Relaxed point defects in Al4TiO8 (C2/m)

Each is one defect in a periodic cell, named by the atoms that it adds and removes. Nearby atoms may have rearranged, and its site needn't be the most stable one. Unless it was free, the lattice is the bulk crystal's, which may come from another functional.

Ni in place of one Al atom (Al31NiO64Ti8, charge -3, atomic moments summing to 1.9 μB), loosely relaxed in r2SCAN:
104
Lattice="5.1459 -5.8694 -7.6846 -5.1459 -5.8694 7.6846 -6.5777 -5.8694 -7.6827" pbc="T T T"
Al -0.249 -10.281 -12.552
O -2.1 -10.277 -11.855
O -0.068 -8.789 -11.179
Al -1.887 -11.738 -10.498
Al -1.886 -8.802 -10.504
O -3.72 -11.744 -10.107
O -3.716 -8.802 -10.11
Al -4.639 -13.217 -9.888
Al -4.639 -10.271 -9.887
Al 1.22 -8.81 -9.929
O -1.562 -10.269 -9.428
O -1.551 -7.342 -9.431
O 0.479 -8.811 -8.355
O -5.418 -16.147 -8.33
O -5.401 -13.218 -8.321
O -5.4 -10.272 -8.32
O -5.416 -7.345 -8.33
Ti -0.684 -10.242 -7.691
Ti -0.721 -7.309 -7.67
Ti 5.132 -5.877 -7.681
O -1.821 -5.801 -7.167
O -1.859 -11.745 -7.035
O -1.882 -8.812 -7.019
O -5.794 -14.669 -5.926
O -5.747 -11.754 -5.923
O 0.157 -10.273 -5.935
O -5.807 -8.84 -5.924
O 0.145 -7.335 -5.933
O -5.766 -5.889 -5.932
Al -2.63 -11.765 -5.479
Al -2.643 -8.841 -5.451
Al 3.216 -7.341 -5.456
Ni -2.685 -5.937 -5.512
Al 3.22 -4.408 -5.454
O -3.56 -13.225 -5.262
O -3.573 -10.316 -5.248
O 2.301 -8.813 -5.231
O -3.674 -7.512 -5.157
O 2.296 -5.875 -5.22
O -3.642 -4.312 -5.23
Al -5.391 -13.22 -4.855
Al -5.403 -10.289 -4.851
Al 0.47 -8.804 -4.856
Al -5.425 -7.364 -4.854
Al 0.45 -5.867 -4.85
O -7.244 -13.202 -4.168
O -1.367 -11.747 -4.193
O -7.25 -10.295 -4.168
O -1.36 -8.824 -4.187
O -7.253 -7.349 -4.168
O -1.294 -5.869 -4.116
O -5.192 -11.754 -3.504
O 0.675 -10.283 -3.497
O -5.23 -8.841 -3.487
O 0.697 -7.367 -3.494
O -5.218 -5.877 -3.499
O 0.699 -4.382 -3.493
Al -1.166 -4.423 -2.851
Al -7.034 -11.743 -2.813
Al -1.167 -10.269 -2.833
Al -7.034 -8.816 -2.809
Al -1.165 -7.319 -2.845
O -2.997 -13.214 -2.474
O -3.001 -10.265 -2.473
O -2.993 -7.335 -2.452
O -2.996 -4.404 -2.458
O -8.867 -11.744 -2.421
O -8.862 -8.818 -2.421
Al -3.929 -8.796 -2.251
Al -3.924 -5.87 -2.259
Al -9.795 -13.21 -2.208
Al -3.912 -11.741 -2.245
Al -9.796 -10.28 -2.207
O -0.854 -11.744 -1.758
O -6.676 -10.274 -1.756
O -0.845 -8.8 -1.756
O -0.846 -2.947 -1.759
O -6.708 -7.339 -1.742
O -0.823 -5.872 -1.727
O -4.626 -11.732 -0.665
O -4.663 -8.771 -0.672
O -4.674 -5.863 -0.679
Ti -5.811 -10.293 -0.003
Ti -0.018 -8.809 0.001
Ti -5.832 -7.324 -0.005
Ti -0.003 -5.875 0.003
Ti -0.021 -2.944 -0.001
O -1.198 -10.28 0.647
O -6.975 -8.792 0.647
O -1.191 -7.335 0.644
O -1.196 -4.42 0.642
O -1.201 -1.474 0.646
O -4.969 -10.268 1.746
O -4.981 -7.334 1.747
Al -7.767 -8.836 2.204
Al -1.914 -7.338 2.227
Al -1.919 -4.409 2.226
O -2.835 -8.803 2.459
O -2.842 -5.874 2.46
Al -4.668 -8.807 2.827
Al -4.673 -5.871 2.825
O -6.501 -8.801 3.491
O -4.47 -7.335 4.186
Al -6.312 -7.348 4.846

Ni in place of one Al atom (Al31NiO64Ti8, atomic moments summing to 1 μB), loosely relaxed in r2SCAN:
104
Lattice="5.1459 -5.8694 -7.6846 -5.1459 -5.8694 7.6846 -6.5777 -5.8694 -7.6827" pbc="T T T"
Al -0.228 -10.28 -12.542
O -2.086 -10.253 -11.86
O -0.043 -8.802 -11.196
Ni -1.886 -11.74 -10.572
Al -1.898 -8.802 -10.522
O -3.813 -11.74 -10.07
O -3.727 -8.806 -10.105
Al -4.675 -13.214 -9.894
Al -4.675 -10.265 -9.894
Al 1.212 -8.804 -9.915
O -1.541 -10.275 -9.432
O -1.548 -7.342 -9.426
O -5.44 -16.142 -8.326
O -5.451 -13.221 -8.31
O -5.452 -10.257 -8.31
O 0.433 -8.808 -8.336
O -5.44 -7.337 -8.326
Ti -0.697 -10.277 -7.679
Ti -0.711 -7.339 -7.688
Ti 5.138 -5.87 -7.685
O -1.855 -8.818 -7.052
O -1.848 -11.739 -7.037
O -1.854 -5.87 -7.047
O -5.76 -14.682 -5.937
O -5.754 -11.739 -5.94
O 0.127 -10.274 -5.944
O -5.761 -8.797 -5.936
O 0.117 -7.339 -5.945
O -5.757 -5.87 -5.949
Al -2.642 -11.739 -5.464
Al -2.633 -8.813 -5.472
Al 3.214 -7.335 -5.458
Al -2.637 -5.87 -5.467
Al 3.214 -4.405 -5.459
O -3.573 -13.205 -5.268
O -3.573 -10.274 -5.268
O -3.556 -7.346 -5.291
O -3.556 -4.394 -5.291
O 2.293 -8.804 -5.248
O 2.29 -5.87 -5.24
Al -5.402 -13.211 -4.857
Al -5.402 -10.269 -4.856
Al -5.373 -7.33 -4.858
Al 0.462 -8.804 -4.849
Al 0.458 -5.871 -4.847
O -7.248 -13.207 -4.175
O -1.382 -11.739 -4.183
O -7.248 -10.272 -4.175
O -1.384 -8.814 -4.183
O -7.232 -7.354 -4.173
O -1.385 -5.87 -4.179
O -5.084 -5.87 -3.581
O -5.198 -11.739 -3.51
O 0.665 -10.274 -3.508
O -5.189 -8.807 -3.511
O 0.652 -7.35 -3.509
O 0.652 -4.39 -3.509
Al -7.042 -11.739 -2.828
Al -1.182 -10.273 -2.832
Al -7.044 -8.807 -2.836
Al -1.179 -7.34 -2.829
Al -1.179 -4.398 -2.83
O -3.01 -13.204 -2.434
O -8.871 -11.74 -2.42
O -3.01 -10.274 -2.434
O -8.874 -8.804 -2.421
O -2.998 -7.342 -2.423
O -2.998 -4.397 -2.423
Al -9.802 -13.207 -2.218
Al -3.941 -11.739 -2.23
Al -9.803 -10.273 -2.218
Al -3.934 -8.805 -2.23
Al -3.924 -5.869 -2.232
O -0.838 -11.739 -1.746
O -6.693 -10.268 -1.741
O -0.838 -8.81 -1.742
O -6.686 -7.337 -1.745
O -0.828 -5.87 -1.744
O -0.839 -2.929 -1.742
O -4.712 -8.802 -0.651
O -4.712 -11.74 -0.647
O -4.703 -5.87 -0.649
Ti -5.856 -10.27 -0.003
Ti -0.018 -8.806 0.003
Ti -5.843 -7.332 0.006
Ti -0.007 -5.87 0.002
Ti -0.018 -2.932 0.004
O -1.165 -10.278 0.645
O -7 -8.793 0.633
O -1.163 -7.337 0.642
O -1.163 -4.403 0.642
O -1.165 -1.462 0.645
O -5.029 -10.272 1.739
O -5.019 -7.336 1.741
Al -7.78 -8.796 2.213
Al -1.927 -7.338 2.226
Al -1.927 -4.403 2.226
O -2.854 -8.806 2.436
O -2.854 -5.87 2.435
Al -4.685 -8.807 2.835
Al -4.679 -5.871 2.837
O -6.53 -8.795 3.501
O -4.481 -7.336 4.177
Al -6.328 -7.334 4.853

Ni in place of one Al atom (Al31NiO64Ti8, charge +3, atomic moments summing to 1.8 μB), loosely relaxed in r2SCAN:
104
Lattice="5.1459 -5.8694 -7.6846 -5.1459 -5.8694 7.6846 -6.5777 -5.8694 -7.6827" pbc="T T T"
Al -0.157 -10.316 -12.526
O -2.09 -10.287 -11.907
O -0.02 -8.827 -11.194
Al -1.887 -11.739 -10.55
Al -1.902 -8.839 -10.599
O -3.717 -11.738 -10.167
O -3.713 -8.803 -10.173
Al -4.623 -13.21 -9.915
Al -4.623 -10.267 -9.915
Al 1.196 -8.787 -9.862
O -1.549 -10.27 -9.458
O -1.581 -7.337 -9.517
O -5.386 -16.153 -8.341
O -5.389 -13.207 -8.33
O -5.388 -10.269 -8.329
O 0.377 -8.755 -8.293
O -5.387 -7.325 -8.341
Ti -0.864 -7.356 -7.813
Ti -6.503 -14.686 -7.664
Ti -0.766 -10.283 -7.704
Ti -6.503 -8.793 -7.664
Ti -6.494 -11.738 -7.636
O -2.127 -5.868 -7.344
O -1.931 -8.828 -7.099
O -1.89 -11.739 -7.041
O -5.652 -5.869 -5.953
O -5.584 -14.727 -5.947
O -5.648 -11.738 -5.938
O 0.042 -10.242 -5.923
O -5.584 -8.748 -5.947
O -0.385 -7.145 -5.827
O -0.378 -4.588 -5.827
Al -2.583 -8.78 -5.457
Al 3.202 -7.324 -5.486
Ni -2.096 -5.87 -5.535
Al 3.201 -4.414 -5.486
Al -2.638 -11.739 -5.433
O 2.201 -8.765 -5.337
O -3.389 -7.207 -5.259
O 2.205 -5.869 -5.342
O -3.389 -4.532 -5.258
O -3.524 -13.232 -5.216
O -3.523 -10.245 -5.215
Al -5.343 -13.23 -4.851
Al -5.342 -10.246 -4.85
Al 0.402 -8.831 -4.77
Al -5.303 -7.291 -4.84
Al 0.457 -5.869 -4.722
O -7.237 -13.235 -4.252
O -7.237 -10.241 -4.253
O -7.236 -7.32 -4.222
O -1.387 -11.739 -4.141
O -1.4 -8.821 -4.097
O -1.397 -5.869 -3.88
O -5.199 -11.739 -3.506
O 0.665 -10.277 -3.504
O -5.165 -8.781 -3.508
O 0.675 -7.349 -3.518
O -5.166 -5.869 -3.509
O 0.674 -4.39 -3.517
Al -7.06 -11.739 -2.955
Al -7.047 -8.77 -2.914
Al -1.201 -10.285 -2.806
Al -1.209 -7.378 -2.721
Al -1.209 -4.361 -2.72
O -8.857 -11.739 -2.509
O -8.859 -8.805 -2.489
O -3.014 -13.193 -2.36
O -3.014 -10.285 -2.36
O -3.015 -7.359 -2.328
O -3.015 -4.38 -2.327
Al -9.774 -13.202 -2.249
Al -3.967 -11.739 -2.177
Al -9.773 -10.276 -2.248
Al -3.949 -8.821 -2.177
Al -3.924 -5.87 -2.201
O -6.726 -10.271 -1.832
O -6.695 -7.339 -1.774
O -0.819 -11.74 -1.718
O -0.8 -8.836 -1.694
O -0.81 -5.87 -1.678
O -0.8 -2.903 -1.694
O -4.8 -11.739 -0.611
O -4.769 -8.853 -0.608
O -4.747 -5.869 -0.629
Ti -6.008 -10.252 -0.128
Ti -11.666 -11.738 -0.01
Ti -5.913 -7.325 -0.019
O -7.076 -8.781 0.586
O -1.073 -10.277 0.668
O -1.064 -7.358 0.67
O -1.065 -4.38 0.67
O -1.072 -1.462 0.668
O -5.104 -7.365 1.761
Al -7.729 -8.829 2.228
Al -1.973 -7.359 2.181
Al -1.974 -4.379 2.181
O -2.945 -8.841 2.348
O -2.89 -5.869 2.366
Al -4.708 -5.87 2.838
Al -4.745 -8.779 2.911
O -6.546 -8.789 3.587
O -4.481 -7.332 4.18
Al -6.348 -7.324 4.877

Ni in place of one Al atom (Al31NiO64Ti8, charge +2, atomic moments summing to 2.8 μB), loosely relaxed in r2SCAN:
104
Lattice="5.1459 -5.8694 -7.6846 -5.1459 -5.8694 7.6846 -6.5777 -5.8694 -7.6827" pbc="T T T"
Al -0.281 -10.278 -12.518
O -2.108 -10.268 -11.857
O -0.059 -8.799 -11.183
Al -1.904 -11.738 -10.507
Al -1.906 -8.803 -10.52
O -3.721 -11.739 -10.103
O -3.721 -8.798 -10.102
Al -4.645 -13.208 -9.901
Al -4.645 -10.269 -9.901
Al 1.216 -8.806 -9.921
O -1.553 -10.265 -9.421
O -1.535 -7.327 -9.429
O -5.441 -16.144 -8.324
O -5.441 -13.205 -8.327
O -5.441 -10.272 -8.327
O 0.443 -8.802 -8.331
O -5.44 -7.333 -8.324
Ti -6.563 -11.739 -7.663
Ti -0.72 -10.285 -7.685
Ti -0.662 -7.358 -7.693
Ti 5.144 -5.87 -7.682
O -1.877 -5.869 -7.12
O -1.86 -11.738 -7.041
O -1.843 -8.794 -7.047
O -5.747 -14.679 -5.936
O -5.739 -11.739 -5.941
O 0.112 -10.267 -5.943
O -5.748 -8.799 -5.936
O 0.112 -7.321 -5.938
O -5.771 -5.869 -5.93
Al -2.645 -11.739 -5.457
Al -2.631 -8.81 -5.468
Al 3.216 -7.339 -5.462
Ni -2.609 -5.869 -5.492
Al 3.216 -4.399 -5.462
O -3.572 -13.207 -5.261
O -3.572 -10.271 -5.26
O 2.28 -8.803 -5.26
O 2.293 -5.869 -5.258
O -3.616 -7.374 -5.246
O -3.616 -4.363 -5.246
Al -5.395 -13.212 -4.844
Al -5.395 -10.266 -4.844
Al 0.463 -8.808 -4.841
Al -5.427 -7.33 -4.833
Al 0.49 -5.87 -4.836
O -7.248 -13.206 -4.178
O -1.383 -11.739 -4.179
O -7.248 -10.27 -4.178
O -1.381 -8.798 -4.178
O -7.254 -7.339 -4.172
O -1.355 -5.87 -4.149
O -5.196 -11.739 -3.511
O 0.664 -10.274 -3.503
O -5.205 -8.809 -3.498
O 0.672 -7.34 -3.503
O -5.212 -5.87 -3.501
O 0.672 -4.399 -3.503
Al -7.046 -11.738 -2.847
Al -1.181 -10.277 -2.842
Al -7.052 -8.803 -2.835
Al -1.179 -7.354 -2.825
Al -1.179 -4.384 -2.826
O -3.003 -13.207 -2.437
O -8.864 -11.739 -2.424
O -3.003 -10.27 -2.438
O -8.867 -8.81 -2.418
O -3 -7.337 -2.434
O -3 -4.402 -2.434
Al -9.799 -13.203 -2.219
Al -3.928 -11.739 -2.236
Al -9.799 -10.274 -2.219
Al -3.93 -8.802 -2.236
Al -3.933 -5.869 -2.238
O -0.834 -5.869 -1.751
O -0.84 -11.739 -1.74
O -6.68 -10.28 -1.744
O -0.836 -8.812 -1.74
O -6.699 -7.343 -1.736
O -0.835 -2.927 -1.74
O -4.715 -5.869 -0.651
O -4.694 -11.738 -0.646
O -4.703 -8.805 -0.646
Ti -5.808 -10.25 -0.009
Ti -0.007 -8.807 0.001
Ti -5.866 -7.322 0
Ti -0.007 -2.932 0.001
O -1.148 -10.267 0.643
O -6.988 -8.814 0.637
O -1.14 -7.337 0.646
O -1.14 -4.402 0.646
O -1.149 -1.472 0.643
O -5.034 -10.287 1.747
O -5.034 -7.341 1.742
Al -7.776 -8.797 2.216
Al -1.934 -7.337 2.223
Al -1.934 -4.402 2.223
O -2.865 -8.805 2.425
O -2.863 -5.87 2.426
Al -4.683 -8.802 2.844
Al -4.684 -5.87 2.834
O -6.527 -8.81 3.507
O -4.482 -7.335 4.181
Al -6.327 -7.33 4.844

Cu in place of one Al atom (Al31CuO64Ti8, charge -2), loosely relaxed in r2SCAN:
104
Lattice="5.1459 -5.8694 -7.6846 -5.1459 -5.8694 7.6846 -6.5777 -5.8694 -7.6827" pbc="T T T"
Al -0.269 -10.265 -12.547
O -2.116 -10.265 -11.848
O -0.08 -8.778 -11.182
Al -1.892 -11.738 -10.498
Al -1.887 -8.795 -10.495
O -3.724 -11.739 -10.079
O -3.719 -8.793 -10.083
Al -4.641 -13.214 -9.883
Al -4.641 -10.263 -9.882
Al 1.21 -8.809 -9.935
O -1.559 -10.272 -9.421
O -1.543 -7.341 -9.435
O 0.468 -8.828 -8.353
O -5.458 -16.141 -8.321
O -5.428 -13.219 -8.306
O -5.428 -10.258 -8.306
O -5.458 -7.335 -8.321
Ti -0.672 -10.245 -7.695
Ti -0.724 -7.295 -7.663
Ti 5.117 -5.869 -7.678
O -1.814 -5.87 -7.204
O -1.82 -11.739 -7.048
O -1.838 -8.83 -7.037
O -5.85 -14.646 -5.933
O -5.762 -11.739 -5.929
O 0.164 -10.276 -5.944
O -5.85 -8.832 -5.933
O 0.162 -7.339 -5.937
O -5.833 -5.869 -5.939
Al -2.623 -11.739 -5.49
Al -2.639 -8.787 -5.468
Al 3.213 -7.337 -5.452
Cu -2.662 -5.87 -5.522
Al 3.213 -4.402 -5.452
O -3.568 -13.192 -5.279
O -3.568 -10.286 -5.279
O 2.307 -8.814 -5.242
O -3.701 -7.489 -5.241
O 2.297 -5.869 -5.231
O -3.701 -4.25 -5.242
Al 0.471 -8.8 -4.857
Al -5.415 -7.345 -4.862
Al -5.392 -13.206 -4.844
Al -5.392 -10.273 -4.844
Al 0.442 -5.869 -4.845
O -7.254 -13.188 -4.163
O -1.37 -11.738 -4.193
O -7.254 -10.29 -4.163
O -1.361 -8.818 -4.188
O -7.262 -7.344 -4.163
O -1.253 -5.869 -4.065
O -5.187 -11.739 -3.508
O 0.675 -10.28 -3.497
O -5.226 -8.831 -3.497
O 0.71 -7.377 -3.488
O -5.232 -5.87 -3.51
O 0.71 -4.361 -3.487
Al -1.168 -7.314 -2.857
Al -1.167 -4.423 -2.858
Al -7.034 -11.739 -2.808
Al -1.178 -10.263 -2.848
Al -7.033 -8.813 -2.81
O -3.002 -13.21 -2.461
O -3.002 -10.267 -2.461
O -8.876 -11.739 -2.401
O -8.865 -8.815 -2.398
O -2.996 -7.338 -2.442
O -2.996 -4.401 -2.442
Al -3.936 -8.8 -2.25
Al -3.929 -5.869 -2.284
Al -9.803 -13.204 -2.205
Al -3.924 -11.739 -2.231
Al -9.803 -10.274 -2.205
O -0.848 -11.738 -1.752
O -6.688 -10.268 -1.751
O -0.839 -8.796 -1.749
O -6.705 -7.336 -1.737
O -0.811 -5.869 -1.699
O -0.84 -2.942 -1.748
O -4.678 -8.781 -0.668
O -4.695 -5.869 -0.686
O -4.638 -11.739 -0.647
Ti -5.87 -10.312 0.021
Ti -0.032 -8.8 0.001
Ti -5.819 -7.362 -0.011
Ti -0.005 -5.869 0.003
Ti -0.033 -2.937 0.001
O -1.194 -10.27 0.63
O -6.984 -8.779 0.647
O -1.178 -7.32 0.634
O -1.178 -4.418 0.634
O -1.194 -1.468 0.63
O -4.983 -10.269 1.747
O -4.982 -7.332 1.74
Al -7.784 -8.821 2.216
Al -1.913 -7.332 2.233
Al -1.913 -4.407 2.233
O -2.838 -8.794 2.442
O -2.842 -5.869 2.447
Al -4.675 -8.809 2.827
Al -4.674 -5.87 2.826
O -6.507 -8.789 3.496
O -4.471 -7.328 4.187
Al -6.323 -7.344 4.837

Cu in place of one Al atom (Al31CuO64Ti8, charge +2), loosely relaxed in r2SCAN:
104
Lattice="5.1459 -5.8694 -7.6846 -5.1459 -5.8694 7.6846 -6.5777 -5.8694 -7.6827" pbc="T T T"
Al -0.238 -10.255 -12.57
O -2.085 -10.236 -11.881
O -0.051 -8.802 -11.211
Cu -1.89 -11.74 -10.58
Al -1.899 -8.769 -10.539
O -3.735 -11.739 -10.078
O -3.717 -8.8 -10.115
Al -4.657 -13.225 -9.898
Al -4.658 -10.252 -9.899
Al 1.203 -8.8 -9.93
O -1.537 -10.26 -9.447
O -1.541 -7.338 -9.427
O 0.41 -8.827 -8.353
O -5.449 -16.133 -8.328
O -5.451 -13.214 -8.327
O -5.451 -10.262 -8.328
O -5.448 -7.344 -8.328
Ti -0.715 -7.328 -7.69
Ti -0.676 -10.275 -7.612
O -1.86 -5.869 -7.052
O -1.847 -11.739 -7.039
O -1.855 -8.821 -7.05
O 0.124 -7.343 -5.951
O -5.788 -14.675 -5.939
O -5.762 -11.738 -5.949
O 0.134 -10.271 -5.929
O -5.788 -8.802 -5.94
O -5.76 -5.869 -5.932
Al -2.656 -11.739 -5.467
Al -2.643 -8.808 -5.469
Al 3.192 -7.337 -5.496
Al -2.638 -5.869 -5.473
Al 3.192 -4.401 -5.495
O -3.583 -13.208 -5.277
O -3.583 -10.269 -5.277
O 2.29 -8.806 -5.251
O -3.574 -7.335 -5.273
O -3.574 -4.402 -5.274
O 2.293 -5.869 -5.232
Al -5.404 -13.199 -4.853
Al -5.403 -10.278 -4.853
Al -5.384 -7.353 -4.886
Al 0.457 -5.869 -4.858
Al 0.465 -8.789 -4.833
O -7.249 -13.2 -4.177
O -1.385 -11.738 -4.189
O -7.249 -10.278 -4.179
O -1.384 -8.803 -4.188
O -7.231 -7.372 -4.196
O -1.383 -5.869 -4.19
O -5.201 -11.738 -3.517
O 0.66 -10.267 -3.504
O -5.197 -8.805 -3.526
O 0.664 -7.335 -3.503
O -5.184 -5.87 -3.506
O 0.664 -4.403 -3.504
Al -7.045 -8.841 -2.855
Al -7.047 -11.738 -2.832
Al -1.194 -10.274 -2.845
Al -1.188 -7.329 -2.847
Al -1.189 -4.408 -2.847
O -3.014 -13.204 -2.438
O -8.871 -11.739 -2.418
O -3.014 -10.273 -2.438
O -8.863 -8.808 -2.43
O -3.016 -7.335 -2.444
O -3.016 -4.403 -2.444
Al -9.798 -13.205 -2.218
Al -3.943 -11.738 -2.233
Al -9.798 -10.273 -2.218
Al -3.943 -8.807 -2.245
Al -3.918 -5.869 -2.177
O -0.833 -11.738 -1.753
O -0.855 -8.802 -1.756
O -6.682 -7.351 -1.763
O -0.856 -2.936 -1.756
O -6.687 -10.271 -1.742
O -0.85 -5.869 -1.746
O -4.736 -8.781 -0.668
O -4.713 -11.739 -0.645
O -4.714 -5.87 -0.621
Ti -5.86 -10.281 -0.006
Ti -0.048 -8.801 -0.032
Ti -0.01 -5.869 0.001
Ti -0.047 -2.937 -0.032
Ti -5.822 -7.334 0.072
O -1.165 -10.278 0.624
O -7.001 -8.787 0.634
O -1.167 -7.337 0.633
O -1.167 -4.4 0.632
O -1.166 -1.461 0.625
O -5.022 -10.264 1.734
O -5.012 -7.335 1.755
Al -7.789 -8.799 2.215
Al -1.93 -7.332 2.222
Al -1.93 -4.406 2.221
O -2.856 -8.801 2.433
O -2.86 -5.869 2.436
Al -4.681 -8.819 2.851
Al -4.671 -5.869 2.87
O -6.53 -8.803 3.496
O -4.486 -7.341 4.18
Al -6.34 -7.333 4.84
Ti -5.148 -5.869 7.666

Cu in place of one Al atom (Al31CuO64Ti8, atomic moments summing to 1.9 μB), loosely relaxed in r2SCAN:
104
Lattice="5.1459 -5.8694 -7.6846 -5.1459 -5.8694 7.6846 -6.5777 -5.8694 -7.6827" pbc="T T T"
Al -0.3 -10.272 -12.52
O -2.116 -10.265 -11.846
O -0.069 -8.795 -11.181
Al -1.905 -11.739 -10.49
Al -1.898 -8.798 -10.5
O -3.73 -11.739 -10.095
O -3.726 -8.797 -10.096
Al -4.653 -13.211 -9.899
Al -4.653 -10.267 -9.9
Al 1.211 -8.809 -9.927
O -1.558 -10.269 -9.414
O -1.53 -7.335 -9.429
O -5.442 -16.144 -8.32
O -5.434 -13.211 -8.32
O -5.433 -10.265 -8.321
O 0.462 -8.825 -8.338
O -5.442 -7.332 -8.32
Ti -6.57 -11.738 -7.675
Ti -0.706 -10.269 -7.684
Ti -0.662 -7.342 -7.701
Ti 5.13 -5.868 -7.68
O -1.793 -5.88 -7.166
O -1.852 -11.741 -7.042
O -1.841 -8.794 -7.039
O -5.764 -14.672 -5.935
O -5.744 -11.737 -5.942
O 0.124 -10.273 -5.941
O -5.755 -8.8 -5.934
O 0.135 -7.334 -5.946
O -5.8 -5.866 -5.929
Al -2.638 -11.736 -5.467
Al -2.632 -8.801 -5.467
Al 3.217 -7.341 -5.456
Cu -2.638 -5.855 -5.526
Al 3.216 -4.399 -5.457
O -3.571 -13.202 -5.265
O -3.568 -10.269 -5.266
O 2.294 -8.81 -5.25
O -3.649 -7.387 -5.247
O 2.298 -5.87 -5.249
O -3.657 -4.338 -5.226
Al 0.467 -8.805 -4.854
Al 0.474 -5.873 -4.856
Al -5.399 -13.206 -4.847
Al -5.396 -10.269 -4.846
Al -5.44 -7.329 -4.836
O -7.248 -13.198 -4.17
O -1.38 -11.739 -4.182
O -7.246 -10.276 -4.17
O -1.377 -8.792 -4.183
O -7.26 -7.343 -4.162
O -1.333 -5.871 -4.141
O -5.187 -11.738 -3.515
O 0.663 -10.273 -3.503
O -5.211 -8.81 -3.498
O 0.675 -7.347 -3.504
O -5.222 -5.869 -3.499
O 0.674 -4.393 -3.504
Al -7.036 -11.739 -2.822
Al -1.178 -10.273 -2.837
Al -7.043 -8.81 -2.816
Al -1.177 -7.339 -2.829
Al -1.177 -4.399 -2.828
O -3.003 -13.214 -2.454
O -3.003 -10.265 -2.454
O -3.007 -7.333 -2.45
O -8.871 -11.739 -2.415
O -8.871 -8.811 -2.411
O -3.006 -4.407 -2.448
Al -9.805 -13.203 -2.215
Al -3.918 -11.739 -2.243
Al -9.805 -10.274 -2.215
Al -3.934 -8.801 -2.239
Al -3.941 -5.87 -2.241
O -0.846 -11.738 -1.741
O -6.677 -10.275 -1.742
O -0.838 -8.806 -1.742
O -6.705 -7.342 -1.729
O -0.827 -5.869 -1.739
O -0.837 -2.932 -1.741
O -4.648 -11.74 -0.65
O -4.688 -8.79 -0.651
O -4.714 -5.873 -0.655
Ti -5.81 -10.274 -0.015
Ti -0.02 -8.804 -0.006
Ti -5.856 -7.343 0.003
Ti -0.018 -2.933 -0.008
O -1.167 -10.263 0.639
O -6.99 -8.821 0.65
O -1.152 -7.333 0.645
O -1.149 -4.402 0.648
O -1.165 -1.476 0.641
O -5.015 -10.279 1.74
O -5.023 -7.338 1.744
Al -7.782 -8.801 2.223
Al -1.923 -7.334 2.229
Al -1.922 -4.405 2.231
O -2.853 -8.8 2.433
O -2.853 -5.869 2.434
Al -4.68 -8.807 2.83
Al -4.681 -5.871 2.828
O -6.523 -8.815 3.503
O -4.483 -7.336 4.182
Al -6.324 -7.334 4.848

Cu in place of one Al atom (Al31CuO64Ti8, charge +4, atomic moments summing to 3.6 μB), loosely relaxed in r2SCAN:
104
Lattice="5.1459 -5.8694 -7.6846 -5.1459 -5.8694 7.6846 -6.5777 -5.8694 -7.6827" pbc="T T T"
Al -0.27 -10.296 -12.477
O -2.088 -10.263 -11.875
O -0.053 -8.801 -11.155
Al -1.912 -11.738 -10.507
Al -1.904 -8.804 -10.502
O -3.724 -11.739 -10.128
O -3.725 -8.81 -10.119
Al -4.651 -13.204 -9.923
Al -4.651 -10.274 -9.923
Al 1.231 -8.803 -9.896
O -1.553 -10.278 -9.426
O -1.555 -7.335 -9.417
O -5.468 -13.177 -8.355
O -5.468 -10.3 -8.355
O -5.436 -16.111 -8.324
O 0.44 -8.811 -8.322
O -5.436 -7.366 -8.323
Ti -0.698 -10.277 -7.677
Ti -0.696 -7.354 -7.685
Ti -6.446 -11.739 -7.516
O -1.913 -5.869 -7.155
O -1.847 -8.822 -7.064
O -1.846 -11.739 -7.043
O -5.718 -14.657 -5.923
O -5.697 -11.738 -5.878
O 0.13 -10.281 -5.946
O -5.718 -8.819 -5.923
O 0.097 -7.336 -5.942
O -5.702 -5.869 -5.94
Al -2.637 -11.738 -5.467
Al -2.615 -8.847 -5.486
Al 3.208 -7.333 -5.459
Cu -2.787 -5.868 -5.538
Al 3.208 -4.405 -5.459
O -3.577 -13.191 -5.253
O -3.577 -10.285 -5.253
O 2.283 -8.8 -5.254
O 2.278 -5.869 -5.267
O -3.648 -7.485 -5.245
O -3.649 -4.252 -5.245
Al 0.471 -8.815 -4.854
Al 0.455 -5.87 -4.873
Al -5.415 -7.311 -4.792
Al -5.354 -13.195 -4.737
Al -5.354 -10.282 -4.737
O -7.216 -13.226 -4.183
O -1.375 -11.739 -4.181
O -7.216 -10.251 -4.183
O -1.373 -8.823 -4.199
O -7.234 -7.345 -4.19
O -1.411 -5.87 -4.173
O -5.184 -11.738 -3.461
O 0.663 -10.266 -3.504
O -5.199 -8.806 -3.471
O 0.63 -7.311 -3.497
O -5.199 -5.869 -3.5
O 0.63 -4.428 -3.496
Al -1.182 -10.303 -2.864
Al -1.223 -7.374 -2.945
Al -1.222 -4.365 -2.945
Al -7.045 -11.738 -2.802
Al -7.05 -8.802 -2.818
O -2.991 -13.207 -2.428
O -8.865 -11.739 -2.427
O -2.991 -10.272 -2.428
O -8.871 -8.798 -2.435
O -2.991 -7.326 -2.425
O -2.991 -4.414 -2.426
Al -9.792 -13.209 -2.225
Al -3.904 -11.739 -2.183
Al -9.791 -10.269 -2.225
Al -3.915 -8.806 -2.211
Al -3.937 -5.87 -2.228
O -0.866 -8.798 -1.779
O -0.872 -5.87 -1.76
O -0.866 -2.941 -1.779
O -0.814 -11.739 -1.725
O -6.701 -10.272 -1.733
O -6.699 -7.329 -1.743
O -4.713 -11.739 -0.62
O -4.707 -8.798 -0.637
O -4.711 -5.869 -0.649
Ti -0.098 -8.808 -0.129
Ti -0.098 -2.932 -0.128
Ti -11.667 -11.738 -0.001
Ti -5.841 -10.255 0.001
Ti -5.847 -7.332 0.004
O -6.994 -8.785 0.621
O -1.109 -10.248 0.663
O -1.102 -7.339 0.673
O -1.102 -4.4 0.673
O -1.109 -1.491 0.663
O -5.049 -10.273 1.743
O -5.017 -7.327 1.738
Al -7.761 -8.76 2.199
Al -1.928 -7.34 2.241
Al -1.929 -4.397 2.242
O -2.862 -8.807 2.431
O -2.845 -5.869 2.439
Al -4.675 -8.794 2.831
Al -4.659 -5.87 2.845
O -6.519 -8.786 3.486
O -4.483 -7.342 4.181
Al -6.328 -7.305 4.821
